Relaxed surfaces of ZrMo2N4 (Cc)

Miller indices refer to the conventional cell with roughly a = 11.7 Å, b = 5.8 Å, c = 5.0 Å, beta = 108.1°. A slab's termination, or an adsorbate's site, needn't be the most stable one. Unless it was free, the lattice is the bulk crystal's, which may come from another functional.

A (100) slab (8 Mo, 16 N and 4 Zr atoms), relaxed in r2SCAN with the first 10 atoms held:
28
Lattice="5.0049 0 0 0 5.7576 0 0 0 26.0736" pbc="T T F"
N 3.402 0.703 11.564
N 0.914 2.214 11.634
N 3.417 3.543 11.634
N 0.9 5.054 11.564
Zr 4.322 1.807 13.037
Zr 1.82 3.95 13.037
N 0.217 0.724 14.602
N 2.756 2.217 14.555
N 0.254 3.54 14.555
N 2.72 5.034 14.602
Zr 2.59 5.029 7.81
N 3.396 0.667 9.028
N 3.385 3.644 9.041
N 0.983 5.032 9.02
N 0.91 2.166 9.096
Mo 0.101 0.736 10.278
Mo 2.54 2.152 10.287
Mo 0.086 3.585 10.282
Mo 2.598 5.037 10.415
Mo 1.878 0.727 15.81
Mo 4.41 5.005 15.8
Mo 4.423 2.195 15.88
Mo 1.889 3.595 15.935
N 0.226 0.702 17.129
N 0.21 3.62 17.054
N 2.746 5.058 17.13
N 2.734 2.129 17.159
Zr 3.585 0.694 18.236

A (010) slab (16 Mo, 32 N and 8 Zr atoms), relaxed in r2SCAN:
56
Lattice="5.0049 0 0 1.3577 11.0736 0 0 0 25.1919" pbc="T T F"
N 2.817 4.364 6.746
N 1.592 1.557 7.521
N 4.823 7.095 7.485
Mo 3.048 2.817 7.593
N 4.81 9.689 7.637
Mo 1.177 8.401 7.663
Zr 3.57 5.635 8.158
Zr 2.411 0.048 8.711
N 2.22 7.067 8.889
Mo 3.836 8.322 8.943
Mo 0.717 2.584 9.023
N 4.141 3.83 9.001
N 4.068 1.31 9.102
N 2.198 9.583 9.119
N 4.667 6.936 10.31
N 1.524 1.338 10.427
N 1.518 3.911 10.421
Mo 1.391 8.162 10.421
N 4.72 9.498 10.428
Mo 3.194 2.671 10.464
Zr 6.271 10.992 10.825
Zr 5.586 5.484 11.507
N 4.014 1.427 11.912
Mo 0.705 2.643 11.883
N 4.044 3.969 11.934
N 2.199 6.85 11.926
Mo 3.845 8.184 11.856
N 2.184 9.407 11.894
N 1.511 1.427 13.28
Mo 3.208 2.643 13.309
N 1.542 3.969 13.258
N 4.701 6.85 13.266
Mo 1.343 8.184 13.335
N 4.686 9.407 13.298
Zr 3.084 5.484 13.685
Zr 3.768 10.992 14.367
Mo 0.691 2.671 14.728
N 4.026 1.338 14.765
N 4.02 3.911 14.771
Mo 3.894 8.162 14.771
N 2.217 9.498 14.764
N 2.164 6.936 14.881
N 1.566 1.31 16.09
N 4.7 9.583 16.073
Mo 3.219 2.584 16.169
N 1.638 3.83 16.191
Mo 1.333 8.322 16.249
N 4.722 7.067 16.303
Zr 4.913 0.048 16.481
Zr 1.067 5.635 17.034
Mo 3.679 8.401 17.529
Mo 0.545 2.817 17.599
N 2.307 9.689 17.555
N 4.095 1.557 17.671
N 2.321 7.095 17.707
N 5.319 4.364 18.446

A (100) slab (8 Mo, 16 N and 4 Zr atoms), relaxed in r2SCAN with the first 14 atoms held:
28
Lattice="5.0049 0 0 0 5.7576 0 0 0 24.555" pbc="T T F"
N 4.081 2.175 10.046
N 1.579 3.582 10.046
N 1.593 0.664 10.115
N 4.096 5.093 10.115
Zr 5.001 1.071 11.518
Zr 2.499 4.686 11.518
N 3.435 0.662 13.037
N 0.933 5.096 13.037
N 0.896 2.155 13.084
N 3.398 3.603 13.084
Mo 2.566 2.148 14.31
Mo 0.063 3.609 14.31
Mo 0.092 0.719 14.368
Mo 2.595 5.039 14.368
N 4.036 2.155 7.64
N 1.533 3.602 7.64
N 1.529 0.707 7.664
N 4.031 5.051 7.664
Mo 3.237 0.731 8.747
Mo 0.756 2.166 8.747
Mo 3.258 3.591 8.747
Mo 0.734 5.027 8.747
N 3.397 0.69 15.616
N 0.895 5.068 15.616
N 0.909 2.227 15.673
N 3.412 3.531 15.673
Zr 4.284 1.897 16.947
Zr 1.782 3.86 16.947

A (001) slab (12 Mo, 24 N and 6 Zr atoms), relaxed in r2SCAN with the first 17 atoms held:
42
Lattice="5.7576 0 0 -2.8788 5.8294 0 0 0 29.2115" pbc="T T F"
Zr -1.071 2.348 11.839
N 3.603 4.117 12.204
N 0.662 4.084 12.254
Mo 3.597 0.038 13.416
Mo -2.148 5.804 13.407
N 2.175 1.445 13.803
N -0.664 1.515 13.795
Zr 1.071 3.131 14.216
N -0.662 4.866 14.631
N 2.155 4.899 14.581
Mo 2.16 0.821 15.793
Mo 5.027 0.757 15.783
N 3.582 2.228 16.18
N 0.664 2.298 16.172
Zr -1.071 3.914 16.593
N 0.662 5.649 17.007
N -2.155 5.682 16.958
N 0.665 2.843 7.515
Mo 0.731 4.21 8.687
Mo 3.573 4.125 8.804
N -0.761 5.651 8.949
N 2.242 5.644 8.966
Zr 0.796 1.415 9.185
N -0.671 3.288 9.92
N 2.132 3.259 9.881
Mo 2.129 4.988 11.044
Mo -0.724 5.11 11.031
N 3.589 0.645 11.422
N 0.643 0.727 11.353
Mo 0.728 1.541 18.147
Mo 3.596 1.598 18.179
N 2.18 2.998 18.587
N -0.685 3.07 18.574
Zr 1.068 4.699 18.989
N 2.208 0.578 19.361
N 5.051 0.637 19.357
Mo -0.692 2.334 20.542
Mo 2.15 2.36 20.54
N 0.49 4.04 20.885
Zr -1.237 5.309 21.084
N 3.549 3.525 21.21
N 0.799 1.394 21.592

A (101) slab (24 Mo, 48 N and 12 Zr atoms), relaxed in r2SCAN with the first 32 atoms held:
84
Lattice="5.7576 0 0 0 14.0529 0 0 0 26.7737" pbc="T T F"
N 0.662 6.394 11.444
N 3.603 6.408 11.386
N 2.217 13.42 11.444
N 5.034 13.435 11.386
Zr 4.686 4.621 11.641
Zr 3.95 11.647 11.641
N 3.582 2.894 11.822
N 0.664 2.958 11.791
N 5.054 9.92 11.822
N 2.214 9.984 11.791
Mo 2.16 1.439 11.934
Mo 5.027 1.376 11.947
Mo 3.609 8.403 11.947
Mo 0.719 8.466 11.934
N 0.724 0.922 13.358
N 3.54 0.908 13.416
N 2.155 7.949 13.358
N 5.096 7.935 13.416
Zr 1.071 6.161 13.613
Zr 1.807 13.188 13.613
N 2.175 4.434 13.794
N 5.093 4.498 13.763
N 0.703 11.461 13.794
N 3.543 11.525 13.763
Mo 0.73 2.917 13.919
Mo 3.597 2.98 13.906
Mo 2.148 9.943 13.919
Mo 5.039 10.007 13.906
N 5.034 2.463 15.33
N 3.603 9.489 15.33
N 2.217 2.449 15.388
N 0.662 9.475 15.388
N 0.036 3.321 7.608
N 2.843 10.348 7.608
Zr 5.086 1.336 7.718
Zr 3.55 8.362 7.718
N 2.242 6.734 7.803
N 5.048 6.8 7.805
N 0.637 13.76 7.803
N 3.588 13.826 7.805
Mo 0.695 5.323 8.006
Mo 2.184 12.349 8.006
Mo 3.694 5.264 8.098
Mo 4.942 12.29 8.098
N 2.164 4.792 9.406
N 0.714 11.819 9.406
N 5.13 4.907 9.536
N 3.506 11.934 9.536
Zr 0.961 3.083 9.651
Zr 1.918 10.109 9.651
N 2.145 1.35 9.838
N 5.084 1.356 9.79
N 0.734 8.376 9.838
N 3.552 8.383 9.79
Mo 2.143 6.81 9.964
Mo 5.067 6.949 9.95
Mo 0.736 13.836 9.964
Mo 3.569 13.975 9.95
Zr 4.015 0.646 15.538
Zr 4.621 7.673 15.538
N 0.644 6.027 15.729
N 2.235 13.053 15.729
N 3.527 5.978 15.833
N 5.109 13.004 15.833
Mo 4.997 4.448 15.905
Mo 2.138 4.517 15.895
Mo 0.74 11.543 15.895
Mo 3.639 11.475 15.905
N 0.719 4.03 17.317
N 3.507 4.054 17.348
N 2.16 11.056 17.317
N 5.129 11.081 17.348
N 3.491 0.702 17.521
Zr 1.92 2.06 17.494
N 5.146 7.729 17.521
Zr 0.959 9.087 17.494
Mo 0.632 6.013 17.855
Mo 3.617 6.009 17.913
Mo 2.247 13.039 17.855
Mo 5.019 13.035 17.913
N 0.781 0.363 18.072
N 2.098 7.39 18.072
N 5.029 5.741 19.132
N 3.608 12.767 19.132

A (42-1) slab (24 Mo, 48 N and 12 Zr atoms), relaxed in r2SCAN with the first 28 atoms held:
84
Lattice="7.0046 0 0 -2.1799 11.34 0 0 0 25.689" pbc="T T F"
Mo 5.427 2.338 11.532
Mo 4.891 5.186 11.517
N 0.26 1.267 11.62
Zr 1.672 3.219 11.604
N -0.894 6.892 11.6
Mo 4.374 8.047 11.57
N -1.452 9.708 11.623
Mo 3.829 10.88 11.572
N -0.33 4.037 11.697
N 2.945 4.808 12.139
N 2.404 7.648 12.133
N 1.827 10.537 12.082
Zr -0.252 11.311 12.095
N 3.415 1.964 12.163
Mo 3.154 6.319 13.541
Mo 2.618 9.167 13.526
Mo 4.281 0.688 13.579
N 5.459 2.349 13.631
Mo 3.735 3.521 13.58
N 4.992 5.248 13.628
Zr -0.602 7.2 13.613
N 3.838 10.873 13.608
N 4.402 8.018 13.706
N 2.311 0.289 14.141
N 1.734 3.178 14.091
Zr -0.346 3.952 14.104
N 0.672 8.789 14.147
N 1.142 5.945 14.172
N 1.11 10.22 7.327
N 2.768 4.666 7.471
N 2.991 1.823 7.553
Mo 1.887 0.223 7.651
Mo 1.387 3.036 7.69
Mo 0.927 5.672 7.742
Mo 0.39 8.494 7.679
Zr 3.934 6.487 7.819
N 2.064 7.403 7.816
N 5.425 8.123 8.005
N 6.42 2.619 8.075
Zr 4.371 3.302 8.078
N 5.87 5.327 8.101
N -2.103 11.106 8.053
Mo 0.169 1.223 9.505
Mo -1.457 9.701 9.487
Zr 1.842 10.602 9.46
N 1.432 2.955 9.59
Mo -0.361 4.067 9.597
Mo -0.897 6.895 9.569
N 2.006 0.082 9.676
N 0.855 5.717 9.69
N 0.365 8.654 9.68
N 4.102 6.537 10.031
N 5.207 0.829 10.11
N 4.667 3.661 10.107
Zr 2.008 7.398 10.134
N 3.502 9.333 10.126
Mo 2.517 1.814 15.542
Mo 1.961 4.649 15.588
N 3.165 6.306 15.634
Mo 1.492 7.493 15.607
N 2.734 9.174 15.646
Mo 0.947 10.309 15.561
Zr 4.199 10.796 15.63
N 4.356 0.661 15.716
N 3.701 3.528 15.669
N 0.557 1.393 16.013
N -0.046 4.286 16.095
N -0.551 7.201 16.134
N -0.97 9.93 16.219
Zr 4.524 7.254 16.971
Mo 0.488 2.83 17.41
Mo 1.274 0.182 17.527
Mo 0.162 5.748 17.472
N 2.453 1.895 17.717
Zr 3.984 3.901 17.671
N 1.766 4.528 17.714
N 1.347 7.315 17.721
Mo -0.023 8.727 17.652
Zr 4.589 0.719 17.821
N 0.93 10.47 17.81
N 5.141 5.582 17.893
N 4.23 11.152 17.893
N 5.649 2.634 18.097
N -1.464 8.327 18.576

A (31-1) slab (16 Mo, 32 N and 8 Zr atoms), relaxed in r2SCAN with the first 20 atoms held:
56
Lattice="7.0046 0 0 0.0932 7.6283 0 0 0 26.915" pbc="T T F"
Mo 6.102 5.539 11.509
N 4.101 5.074 11.911
N 0.354 7.193 12.01
Zr 2.021 5.817 12.128
Mo 5.427 0.62 12.208
Zr 1.672 1.451 12.509
N 3.415 0.093 12.718
N 6.675 2.216 12.814
Mo 4.891 3.372 12.943
N 2.945 2.844 13.443
N 6.111 4.996 13.472
Mo 4.374 6.118 13.747
N 5.459 0.078 14.235
N 2.404 5.585 14.185
Mo 3.735 1.223 14.495
N 1.734 0.757 14.897
N 4.992 2.876 14.996
Zr 6.659 1.5 15.114
Mo 3.154 3.932 15.194
Zr 6.403 4.763 15.495
N 3.551 6.052 7.543
Mo 2.22 7.149 7.923
N 2.874 1.275 7.984
N 0.334 6.505 8.2
Mo 1.372 2.37 8.68
N 6.421 1.807 8.932
Zr 4.332 2.379 9.142
N 2.651 3.804 9.064
Mo 0.883 4.956 9.294
Zr 4.058 5.607 9.509
N 5.83 4.363 9.682
Mo 0.196 0.063 9.948
N 2.162 6.581 9.894
N 5.32 7.138 10.425
N 1.408 1.705 10.499
Mo 6.648 2.803 10.783
N 4.669 2.262 11.177
N 0.819 4.405 11.265
N 1.153 3.417 15.675
N 4.392 5.548 15.831
Mo 2.607 6.706 15.955
N 0.643 6.202 16.384
N 3.698 0.708 16.521
Mo 1.965 1.825 16.756
N 6.904 1.217 17.117
N 3.172 3.423 17.273
Mo 1.446 4.553 17.415
N 6.503 4.06 17.828
Zr 4.489 5.109 17.96
N 2.595 6.208 18.096
Mo 0.679 7.199 18.1
Zr 4.02 0.609 18.566
N 5.642 6.725 18.57
Mo 6.827 2.389 18.677
N 1.769 1.17 18.76
N 5.308 1.966 19.504

A (22-1) slab (20 Mo, 40 N and 10 Zr atoms), relaxed in r2SCAN with the first 24 atoms held:
70
Lattice="6.5015 0 0 -1.1444 10.2298 0 0 0 27.0347" pbc="T T F"
N 5.917 0.055 12.298
N 2.096 5.097 12.345
N 3.439 7.658 12.338
N 0.703 2.574 12.395
Zr 0.03 4.689 12.385
N 2.88 1.425 13.045
Zr 4.881 1.898 12.972
N 4.315 3.987 13.011
N 0.411 9.108 13.018
N 5.605 6.508 13.104
Mo 0.99 0.824 13.508
Mo 2.328 3.381 13.51
Mo 3.606 5.937 13.489
Mo 4.954 8.502 13.471
N 5.987 1.59 14.737
N 0.819 4.217 14.697
N 3.5 9.259 14.744
N 2.107 6.736 14.794
Zr 1.434 8.851 14.784
N 2.959 3.04 15.417
N 4.284 5.587 15.444
Zr -0.216 6.061 15.371
N -0.783 8.149 15.41
N 1.652 0.44 15.503
N 1.951 1.945 7.698
N 3.096 4.547 7.738
N 4.589 7.03 7.687
Zr 2.473 6.554 7.808
N 5.407 3.393 8.232
N 0.403 5.854 8.232
N 4.11 0.769 8.315
Zr 0.924 3.763 8.25
N 1.528 8.449 8.279
Mo 2.238 0.238 8.659
Mo 3.538 2.737 8.658
Mo 4.858 5.265 8.67
Mo -0.389 7.766 8.711
N 0.753 0.904 9.911
N 3.344 6.129 9.906
Zr 5.162 0.574 9.99
N 2.059 3.471 9.977
N 4.672 8.641 9.984
N 5.493 4.962 10.6
N 0.322 7.482 10.631
Zr 2.326 8.019 10.572
N 1.785 10.067 10.622
N 4.214 2.365 10.71
Mo 2.215 1.77 11.095
Mo 3.551 4.341 11.072
Mo 4.927 6.901 11.108
Mo -0.218 9.443 11.1
Mo 1.01 2.419 15.874
Mo 2.385 4.991 15.885
Mo 3.738 7.547 15.914
Mo 5.019 10.082 15.896
N 2.18 8.373 17.031
N 4.644 0.684 17.223
Zr 3.929 2.827 17.204
N 6.026 3.221 17.16
N 0.859 5.743 17.158
N 1.813 2.098 17.884
N 3.003 4.657 17.865
N 4.196 7.194 17.929
Zr 1.208 10.214 17.857
N -0.82 9.757 17.961
Mo 6.307 1.51 18.238
Mo 1.092 3.987 18.203
Mo 2.385 6.561 18.165
Mo 3.72 9.139 18.261
N 2.422 9.531 19.479

A (111) slab (16 Mo, 32 N and 8 Zr atoms), relaxed in r2SCAN with the first 21 atoms held:
56
Lattice="6.5015 0 0 -1.1456 7.5423 0 0 0 27.8663" pbc="T T F"
Mo 1.693 5.762 11.568
N 0.189 7.163 11.932
Zr 5.831 2.312 12.338
N 3.583 5.499 12.28
Mo 2.85 0.954 12.398
N 1.395 2.396 12.74
Zr 5.584 5.571 12.754
N 4.808 0.704 13.112
Mo 2.905 3.738 13.199
N 1.406 5.223 13.571
N 4.904 3.542 13.859
Mo 3.031 6.529 14.007
N 2.668 0.369 14.45
N 5.018 6.234 14.735
Mo 4.242 1.754 14.822
N 2.738 3.155 15.185
N 6.133 1.491 15.534
Zr 0.734 5.847 15.592
Mo 4.254 4.489 15.652
Zr 1.632 1.563 16.008
N 2.799 5.93 15.994
Mo -0.945 7.071 7.672
N 5.234 0.752 8.05
N 0.967 6.616 8.226
Mo 0.292 2.13 8.386
N 5.465 3.588 8.451
N 2.179 1.94 8.96
Zr 3.021 6.466 8.973
Mo 0.245 4.922 9.188
Zr 4.196 2.164 9.452
N 5.248 6.356 9.458
N 2.255 4.71 9.816
Mo 1.47 0.175 9.965
N -0.028 1.697 10.303
N 3.476 0.015 10.594
Mo 1.639 2.994 10.739
N 0.114 4.381 11.184
N 3.611 2.702 11.466
N -0.335 4.224 16.32
Mo 4.294 7.299 16.461
N 3.954 1.225 16.876
N -0.182 7.102 17.06
Mo 5.563 2.512 17.268
N 4.073 3.928 17.708
N 1.145 2.224 17.94
Mo 5.676 5.309 18.031
N 1.095 4.985 18.413
N 4.261 6.745 18.527
Mo 0.492 0.497 18.814
Zr 3.223 1.921 19.066
Zr 2.941 5.107 19.082
N 5.528 1.922 19.293
Mo 0.412 3.463 19.575
N 1.981 0.408 19.83
N 5.623 4.638 19.979
N 2.372 3.454 20.182

A (310) slab (32 Mo, 64 N and 16 Zr atoms), relaxed in r2SCAN with the first 44 atoms held:
112
Lattice="10.0098 0 0 -1.8236 10.2589 0 0 0 27.4298" pbc="T T F"
N 0.896 5.816 11.52
N 5.901 5.816 11.52
Zr 2.499 8.792 11.569
Zr 7.503 8.792 11.569
Mo 0.092 3.913 11.826
Mo 5.097 3.913 11.826
N 0.9 2.061 12.082
N 5.905 2.061 12.082
N 3.398 7.035 12.302
N 8.403 7.035 12.302
Mo 2.566 5.148 12.549
Mo 7.571 5.148 12.549
Zr 1.82 0.337 12.725
Zr 6.825 0.337 12.725
N 3.402 3.245 12.841
N 8.407 3.245 12.841
N 0.933 8.317 13.068
N 5.938 8.317 13.068
Mo 0.063 6.378 13.338
Mo 5.068 6.378 13.338
N 0.914 4.48 13.715
N 5.919 4.48 13.715
N -1.57 9.431 13.783
N 3.435 9.431 13.783
Mo 2.595 7.551 14.158
Mo 7.6 7.551 14.158
N 3.417 5.598 14.432
N 8.422 5.598 14.432
N 2.72 0.404 14.628
N 7.724 0.404 14.628
Zr 4.322 3.38 14.676
Zr 9.327 3.38 14.676
Mo 0.092 8.761 14.934
Mo 5.097 8.761 14.934
N 0.9 6.908 15.189
N 5.905 6.908 15.189
N 0.217 1.623 15.409
N 5.222 1.623 15.409
Mo 2.566 9.995 15.657
Mo 7.571 9.995 15.657
Zr 1.82 5.184 15.833
Zr 6.825 5.184 15.833
N 3.402 8.092 15.948
N 8.407 8.092 15.948
N 1.709 9.646 7.646
N 6.733 9.814 7.636
N 4.656 4.329 7.932
N 6.603 6.43 7.978
Mo 5.891 8.077 7.976
Mo 1.023 7.829 8.112
Zr 6.399 2.929 8.156
N 1.481 5.933 8.162
N 5.869 0.99 8.413
N 0.935 0.869 8.47
Zr 2.771 4.121 8.566
N -0.785 7.553 8.618
N 4.196 7.532 8.719
Mo -1.668 9.393 8.712
Mo 3.312 9.309 8.769
N 8.317 2.229 9.097
N 3.34 2.097 9.217
Mo 2.582 0.19 9.45
Mo 7.598 0.289 9.43
Zr 5.228 5.728 9.405
Zr -0.042 5.73 9.655
N 6.642 8.584 9.738
N 1.632 8.407 9.797
N 0.918 3.47 9.949
N 5.942 3.395 10.032
Mo 0.06 1.543 10.192
Mo 5.038 1.476 10.289
N 3.44 4.588 10.63
N -0.9 9.854 10.621
N 4.125 9.861 10.64
N 8.452 4.601 10.728
Mo 2.577 2.688 11.038
Mo 7.618 2.712 11.027
N 3.395 0.707 11.343
N 8.424 0.763 11.3
N 2.771 2.919 16.227
N 7.79 2.917 16.21
Mo 1.898 0.982 16.476
Mo 6.906 0.981 16.451
N 5.87 9.297 16.817
N 0.315 4.037 16.878
N 5.317 3.987 16.861
N 0.882 9.288 16.86
Mo 4.428 2.153 17.277
Mo 9.454 2.162 17.299
N 0.254 0.199 17.544
N 5.272 0.259 17.496
N 7.884 5.311 17.627
N 3.039 5.471 17.595
Zr 4.302 7.374 17.678
Zr -0.725 7.838 17.781
Mo 1.971 3.433 18.102
Mo 6.969 3.356 18.066
N 2.764 1.482 18.359
N 7.77 1.491 18.366
Zr 1.965 9.818 18.582
Zr 6.802 9.841 18.553
Mo -0.553 4.566 18.66
Mo 4.549 4.54 18.752
N 0.338 6.358 18.909
N 5.291 2.795 19.031
Mo 6.793 6.334 19.008
N 0.207 2.883 19.07
N 2.881 7.96 19.082
N 7.733 7.994 19.144
Mo 2.152 6.108 19.306
N 5.106 6.209 19.673
N 2.793 4.442 19.869
